Relaxed point defects in LiAl5Te2Sb4 (C2)

Each is one defect in a periodic cell, named by the atoms that it adds and removes. Nearby atoms may have rearranged, and its site needn't be the most stable one. Unless it was free, the lattice is the bulk crystal's, which may come from another functional.

Al in place of one Te atom (Al21Li4Sb16Te7, charge -3), relaxed in r2SCAN+rVV10:
48
Lattice="4.1943 -9.1846 5.5191 4.1943 9.1846 5.5191 -5.4619 0 11.036" pbc="T T T"
Sb 0.683 -1.498 2.051
Al 1.503 -0.159 4.184
Te -0.537 1.363 4.967
Al 4.154 2.922 5.519
Al 4.361 -3.38 5.876
Sb 2.177 4.6 6.108
Sb 2.21 -1.703 6.236
Al 0.018 -3.084 6.932
Al 0.244 2.974 6.871
Sb -2.034 -1.59 7.596
Sb 4.933 1.382 7.552
Al 4.612 -5.089 7.681
Al 2.867 6.09 8.228
Al 2.845 -0.132 8.277
Li 2.587 -6.527 8.396
Te 0.668 -4.756 9.024
Sb 0.803 1.431 8.991
Al 5.679 -3.354 9.185
Al 5.523 2.949 9.641
Al -1.268 -0.159 9.673
Sb 3.607 -1.756 10.235
Sb 3.528 4.548 10.349
Te -3.182 1.473 10.374
Al 1.498 -3.135 11.018
Al 1.478 2.997 11.042
Li 1.444 9.148 11.066
Te 6.174 1.401 11.655
Sb -0.585 4.509 11.708
Sb -0.6 -1.693 11.79
Al 4.19 -0.213 12.319
Al -2.795 -3.124 12.497
Al -2.819 3.158 12.473
Te 2.239 -4.741 13.056
Sb 2.179 1.419 13.074
Li 0.076 -6.29 13.827
Al 0.114 -0.109 13.828
Al 0.08 6.102 13.77
Sb -1.947 1.437 14.442
Te -2.024 -4.694 14.545
Sb 5.027 -1.537 14.451
Al 3.02 -3.089 15.141
Al 2.701 2.969 15.196
Sb 0.802 -1.736 15.798
Sb 0.709 4.542 15.894
Li -1.199 -9.104 16.511
Te 3.483 1.469 17.196
Al 1.535 -0.224 17.887
Sb 2.245 -1.563 20.037

Al in place of one Te atom (Al21Li4Sb16Te7, charge +2, atomic moments summing to 0.3 μB), loosely relaxed in r2SCAN+rVV10:
48
Lattice="4.1943 -9.1846 5.5191 4.1943 9.1846 5.5191 -5.4619 0 11.036" pbc="T T T"
Sb 0.631 -1.621 1.914
Al 1.245 -0.328 4.136
Al -1.314 0.183 5.389
Sb 2.004 4.407 6.094
Sb 2.219 -1.663 6.265
Al -0.092 2.676 6.647
Al 0.133 -3.173 6.947
Te 4.966 -4.735 7.544
Sb -1.827 -1.477 7.572
Sb 4.959 1.515 7.552
Al 2.835 5.988 8.18
Al 2.907 -0.036 8.273
Li 2.963 -6.421 8.504
Sb 0.802 1.47 8.908
Te 0.816 -4.756 9.06
Al 5.798 -3.09 9.552
Al -1.201 -0.055 9.749
Al 5.562 2.995 9.695
Sb 3.653 -1.613 10.285
Te -3.218 1.522 10.349
Sb 3.55 4.566 10.345
Al 1.537 -3.05 11.026
Al 1.517 3.005 10.987
Te 6.279 1.541 11.749
Sb -0.5 4.598 11.683
Sb -0.591 -1.658 11.786
Al 4.29 -0.061 12.399
Al -2.521 2.984 12.401
Al -2.73 -3.117 12.475
Te 2.292 -4.619 13.054
Sb 2.156 1.436 13.056
Li 0.2 -6.203 13.771
Al 0.045 -0.051 13.805
Al 0.192 6.103 13.806
Te -1.945 -4.714 14.52
Sb 5.255 -1.374 14.542
Sb -2.131 1.392 14.527
Al 3.099 -3.021 15.078
Al 2.829 2.924 15.168
Sb 0.903 -1.607 15.791
Sb 0.826 4.528 15.873
Li -1.215 -9.07 16.525
Al -1.162 -3.128 16.532
Al -1.302 2.985 16.504
Li 4.128 -1.285 17.156
Te 3.672 1.449 17.185
Al 1.528 -0.057 17.916
Sb 2.375 -1.488 19.986

Al in place of one Li atom (Al21Li3Sb16Te8, charge +2), relaxed in r2SCAN+rVV10:
48
Lattice="4.1943 -9.1846 5.5191 4.1943 9.1846 5.5191 -5.4619 0 11.036" pbc="T T T"
Sb 0.671 -1.623 2.132
Al 1.442 -0.108 4.199
Te -0.558 1.461 4.844
Sb 2.162 4.51 6.193
Sb 2.086 -1.689 6.261
Al 0.162 2.925 6.879
Al -0.063 -3.135 6.975
Te 4.952 -4.716 7.534
Sb -2.085 -1.561 7.529
Sb 4.877 1.397 7.565
Li 2.862 -6.275 8.275
Al 2.78 -0.097 8.274
Al 2.78 6.02 8.308
Te 0.727 -4.766 9.009
Sb 0.697 1.403 9
Al 5.67 -3.145 9.635
Al 5.523 2.924 9.637
Al -1.301 -0.261 9.667
Sb 3.527 -1.692 10.267
Te -3.375 1.369 10.393
Sb 3.526 4.481 10.395
Li 1.467 -9.134 11.036
Al 1.467 -3.179 11.037
Al 1.467 2.927 11.036
Te 6.311 1.369 11.68
Sb -0.59 4.484 11.677
Sb -0.594 -1.693 11.805
Al -2.734 -3.148 12.435
Al 4.237 -0.26 12.406
Al -2.586 2.925 12.436
Te 2.207 -4.765 13.063
Sb 2.236 1.404 13.071
Li 0.074 -6.28 13.799
Al 0.154 -0.096 13.798
Al 0.156 6.021 13.766
Te -2.016 -4.72 14.535
Sb 5.022 -1.56 14.542
Sb -1.944 1.398 14.507
Al 2.999 -3.134 15.097
Al 2.773 2.925 15.193
Sb 0.849 -1.688 15.81
Sb 0.77 4.507 15.877
Al -1.263 -3.102 16.553
Al -1.265 2.954 16.555
Al -1.262 8.985 16.555
Te 3.493 1.459 17.227
Al 1.491 -0.108 17.874
Sb 2.267 -1.619 19.94

Te in place of one Sb atom (Al50Li10Sb39Te21, charge +1), relaxed in r2SCAN+rVV10:
120
Lattice="-1.4633 -9.1846 -11.0371 -1.4633 9.1846 -11.0371 16.5814 0 -5.5157" pbc="T T T"
Sb 10.265 -1.529 -24.136
Sb 6.088 -1.694 -22.845
Te 13.106 1.423 -22.753
Li 10.924 0.014 -22.063
Te 8.741 1.429 -21.419
Sb 1.931 -1.683 -21.325
Al 6.767 -0.199 -20.725
Al 13.846 2.921 -20.721
Al 13.567 -3.136 -20.587
Te 11.676 4.409 -20.076
Sb 11.571 -1.551 -20.006
Sb 4.718 1.399 -20.038
Te -2.226 -1.644 -19.913
Al 9.556 -3.108 -19.309
Al 2.655 -0.11 -19.303
Li 9.556 2.872 -19.318
Te 14.375 -4.775 -18.562
Sb 7.543 -1.552 -18.611
Sb 0.568 1.408 -18.623
Sb 14.394 1.389 -18.606
Te 7.44 4.417 -18.569
Al 5.545 -3.14 -18.018
Al 12.442 6.06 -18.037
Al 12.204 -6.268 -17.912
Al 12.351 -0.202 -17.89
Al 5.279 2.918 -17.911
Al -1.443 -0.143 -17.811
Sb 3.374 -1.708 -17.313
Sb 10.227 -4.664 -17.213
Te 10.383 1.438 -17.217
Sb 3.295 4.525 -17.231
Al 8.191 -6.239 -16.56
Al 15.114 -3.152 -16.555
Li 8.196 0.02 -16.557
Al 1.27 2.951 -16.553
Al 8.185 6.028 -16.561
Al 1.297 -3.159 -16.55
Li 15.113 9.14 -16.497
Te 12.941 -7.764 -15.896
Sb 6.165 -4.659 -15.89
Te 6.009 1.431 -15.899
Sb -0.766 4.526 -15.912
Sb 13.091 4.517 -15.92
Sb -0.814 -1.738 -15.773
Sb 13.029 -1.71 -15.782
Al 4.188 -6.271 -15.212
Al 4.041 -0.195 -15.2
Al 11.104 2.912 -15.194
Al 10.943 8.996 -15.231
Al 10.85 -3.131 -15.093
Al 3.932 6.048 -15.106
Sb 8.905 -7.784 -14.511
Te 2.017 -4.781 -14.545
Sb 8.849 -1.548 -14.501
Sb 1.983 1.394 -14.518
Te 8.953 4.427 -14.549
Li -0.094 -6.333 -13.782
Li 13.746 -6.3 -13.806
Al 6.831 -3.097 -13.8
Al -0.093 -0.102 -13.79
Al 13.749 -0.115 -13.785
Li 6.832 2.876 -13.8
Al 13.66 6.006 -13.768
Al -0.101 6.09 -13.823
Al 6.822 9.08 -13.807
Sb 4.746 -7.784 -13.082
Sb 4.811 -1.554 -13.092
Sb 11.673 1.391 -13.08
Te 4.704 4.416 -13.055
Te 11.63 -4.768 -13.046
Al 2.806 -3.131 -12.505
Al 9.724 6.047 -12.492
Al 9.465 -6.263 -12.39
Al 9.62 -0.198 -12.384
Al 2.552 2.913 -12.394
Al 2.692 8.998 -12.409
Sb 0.625 -1.718 -11.812
Sb 14.478 -1.709 -11.788
Te 0.691 -7.791 -11.67
Sb 7.489 -4.653 -11.704
Te 7.648 1.432 -11.699
Sb 0.547 4.522 -11.722
Sb 14.427 4.511 -11.68
Al 5.466 -6.236 -11.043
Al 12.381 -3.153 -11.042
Li 5.463 0.018 -11.038
Al -1.464 2.919 -11.038
Al 12.376 2.932 -11.035
Al 5.478 6.011 -11.046
Sb 3.436 -4.657 -10.382
Te 3.274 1.43 -10.382
Sb 10.364 4.529 -10.372
Sb 10.298 -1.707 -10.275
Al 1.445 -6.246 -9.705
Al 1.306 -0.207 -9.703
Al 15.153 -0.189 -9.686
Al 8.382 2.917 -9.691
Al 8.122 -3.131 -9.579
Al 1.297 5.983 -9.615
Te -0.714 -4.762 -9.03
Sb 6.117 -1.553 -8.984
Sb -0.748 1.372 -9.003
Sb 13.104 1.394 -8.991
Te 6.217 4.415 -9.026
Al 4.098 -3.098 -8.285
Al 11.012 -0.101 -8.288
Li 4.097 2.871 -8.285
Sb 2.079 -1.551 -7.587
Sb 15.928 -1.56 -7.571
Sb 8.938 1.403 -7.565
Te 1.968 4.411 -7.523
Al 0.07 -3.12 -6.991
Al 6.89 -0.194 -6.874
Al -0.195 2.885 -6.884
Sb 11.734 -1.706 -6.294
Te 4.91 1.43 -6.185
Li 2.734 0.009 -5.527
Te 0.557 1.43 -4.862
Sb 7.563 -1.704 -4.762
Sb 3.388 -1.559 -3.472

Sb in place of one Te atom (Al50Li10Sb41Te19, charge -1), relaxed in r2SCAN+rVV10:
120
Lattice="-1.4633 -9.1846 -11.0371 -1.4633 9.1846 -11.0371 16.5814 0 -5.5157" pbc="T T T"
Sb 10.268 -1.56 -24.146
Sb 6.087 -1.717 -22.841
Te 13.1 1.392 -22.696
Li 10.908 -0.008 -22.07
Te 8.736 1.427 -21.419
Sb 1.917 -1.709 -21.31
Al 6.76 -0.202 -20.727
Al 13.867 2.924 -20.73
Al 13.587 -3.141 -20.602
Te 11.686 4.413 -20.071
Sb 11.577 -1.556 -20.009
Sb -2.268 -1.545 -20.011
Sb 4.709 1.385 -20.038
Al 9.568 -3.113 -19.305
Al 2.621 -0.106 -19.306
Li 9.562 2.873 -19.321
Te 14.359 -4.754 -18.568
Sb 7.538 -1.567 -18.618
Sb 0.558 1.41 -18.624
Sb 14.404 1.396 -18.604
Te 7.435 4.407 -18.569
Al 5.53 -3.14 -18.008
Al 12.465 6.051 -18.024
Al 12.22 -6.259 -17.908
Al -1.475 -0.178 -17.903
Al 12.364 -0.202 -17.892
Al 5.262 2.913 -17.917
Sb 3.355 -1.717 -17.321
Sb 10.231 -4.664 -17.206
Te 10.375 1.429 -17.222
Sb 3.282 4.52 -17.235
Li 8.194 0.004 -16.558
Al 1.248 2.94 -16.565
Al 8.191 6.019 -16.561
Al 8.201 -6.243 -16.55
Al 1.263 -3.16 -16.544
Te 12.927 -7.768 -15.9
Sb 6.167 -4.668 -15.887
Te 6.005 1.421 -15.906
Sb -0.76 4.548 -15.914
Sb 13.092 4.521 -15.899
Sb -0.827 -1.705 -15.794
Sb 13.058 -1.712 -15.809
Al 4.183 -6.272 -15.196
Al 4.023 -0.204 -15.208
Al 11.117 2.906 -15.203
Al 10.955 8.984 -15.223
Al 10.885 -3.118 -15.097
Al 3.921 6.035 -15.108
Sb 8.912 -7.795 -14.505
Te 2.024 -4.769 -14.534
Sb 8.855 -1.56 -14.498
Sb 1.979 1.395 -14.524
Te 8.946 4.408 -14.547
Li 13.705 -6.363 -13.758
Li -0.106 -6.312 -13.784
Al 6.83 -3.101 -13.794
Al -0.092 -0.115 -13.79
Al 13.753 -0.134 -13.794
Li 6.827 2.857 -13.798
Al -0.099 6.068 -13.808
Al 13.761 6.078 -13.801
Al 6.828 9.074 -13.799
Sb 4.752 -7.796 -13.075
Sb 4.802 -1.564 -13.1
Sb 11.679 1.39 -13.078
Te 4.71 4.408 -13.05
Te 11.629 -4.769 -13.043
Al 2.789 -3.129 -12.468
Al 9.73 6.044 -12.498
Al 9.467 -6.256 -12.39
Al 9.634 -0.207 -12.384
Al 2.539 2.905 -12.395
Al 2.694 8.988 -12.385
Sb 0.598 -1.72 -11.805
Sb 14.51 -1.715 -11.802
Te 0.746 -7.757 -11.701
Sb 7.479 -4.667 -11.698
Te 7.649 1.418 -11.693
Sb 0.565 4.522 -11.698
Sb 14.418 4.527 -11.699
Li -1.448 -9.159 -11.04
Al 5.442 -6.234 -11.031
Al -1.429 -3.234 -10.953
Al 12.413 -3.148 -11.05
Li 5.459 0.001 -11.038
Al -1.458 2.928 -11.034
Al 12.395 2.936 -11.035
Al 5.459 6.017 -11.036
Sb 3.408 -4.682 -10.365
Te 3.275 1.422 -10.381
Sb 10.363 4.519 -10.372
Sb 10.308 -1.72 -10.272
Al 1.349 -6.206 -9.665
Al 1.306 -0.232 -9.694
Al 15.146 -0.208 -9.697
Al 8.386 2.906 -9.68
Al 8.122 -3.133 -9.58
Al 1.197 6.053 -9.578
Sb -0.814 -4.855 -8.988
Sb 6.113 -1.563 -8.975
Sb -0.743 1.375 -8.992
Sb 13.108 1.396 -8.983
Te 6.22 4.406 -9.025
Al 4.069 -3.098 -8.294
Al 11.027 -0.111 -8.283
Li 4.091 2.865 -8.28
Sb 2.056 -1.559 -7.557
Sb 15.935 -1.551 -7.573
Sb 8.944 1.389 -7.553
Te 1.975 4.415 -7.524
Al 0.045 -3.214 -7.091
Al 6.891 -0.205 -6.866
Al -0.19 2.904 -6.874
Sb 11.741 -1.719 -6.289
Te 4.914 1.426 -6.175
Li 2.729 0.007 -5.511
Te 0.545 1.428 -4.855
Sb 7.565 -1.718 -4.75
Sb 3.392 -1.564 -3.456
